Relaxed structures: F-43m ZnSe(110) on Fm-3m NaCl(110)

1 cell of ZnSe(110) on 1 of NaCl(110), with [1-10] along [1-10]; the film is strained by −1.7% and −1.7% in the plane and +1.3% along its normal. The learned potential PET-MAD placed the film on the substrate, for up to three pairs of terminations. DFT then relaxed up to 6 Å on each side of the interface, with the rest of the substrate held and the rest of the film rigid, and the same atoms of each slab alone.

The interface (10 Cl, 10 Na, 10 Se and 10 Zn atoms), relaxed in r2SCAN+rVV10:
40
Lattice="3.9255 0 0 0 5.5514 0 0 0 51.2" pbc="T T F"
Cl 1.968 0 6.514
Na 1.958 2.779 6.714
Na 0.006 0.002 8.433
Cl 3.924 2.776 8.527
Cl 1.964 0 10.453
Na 1.959 2.776 10.501
Na 0 0 12.435
Cl 0 2.776 12.435
Cl 1.963 0 14.398
Na 1.963 2.776 14.398
Na 0 0 16.361
Cl 0 2.776 16.361
Cl 1.963 0 18.323
Na 1.963 2.776 18.323
Na 3.923 0 20.269
Cl 3.922 2.776 20.301
Cl 1.957 0 22.199
Na 1.956 2.768 22.303
Na 3.919 5.508 24.115
Cl 3.918 2.827 24.244
Se 1.954 0.479 26.279
Zn 3.917 1.879 26.525
Zn 1.954 4.796 28.345
Se 3.917 3.37 28.389
Se 1.953 0.572 30.388
Zn 3.916 1.986 30.4
Se 3.915 3.349 32.41
Zn 1.952 4.764 32.41
Se 1.952 0.573 34.431
Zn 3.915 1.989 34.431
Se 3.915 3.349 36.453
Zn 1.952 4.764 36.453
Se 1.952 0.573 38.474
Zn 3.915 1.989 38.474
Se 3.915 3.328 40.515
Zn 1.954 4.752 40.464
Se 1.952 0.578 42.481
Zn 3.916 2.008 42.602
Zn 1.948 4.353 44.06
Se 3.913 3.212 44.709

The strained slab of F-43m ZnSe(110) alone (10 Se and 10 Zn atoms), relaxed in r2SCAN+rVV10:
20
Lattice="3.9255 0 0 0 5.5514 0 0 0 32" pbc="T T F"
Se 1.947 0.426 6.732
Zn 3.908 1.566 7.381
Zn 1.951 4.773 8.84
Se 3.912 3.343 8.961
Se 1.951 0.542 10.927
Zn 3.915 1.965 10.978
Se 3.913 3.341 12.968
Zn 1.951 4.756 12.968
Se 1.951 0.565 14.99
Zn 3.913 1.98 14.99
Se 3.913 3.341 17.011
Zn 1.951 4.756 17.011
Se 1.951 0.565 19.033
Zn 3.913 1.98 19.033
Zn 1.952 4.744 21.023
Se 3.914 3.319 21.073
Se 1.95 0.57 23.039
Zn 3.915 1.999 23.16
Zn 1.947 4.345 24.619
Se 3.911 3.204 25.268
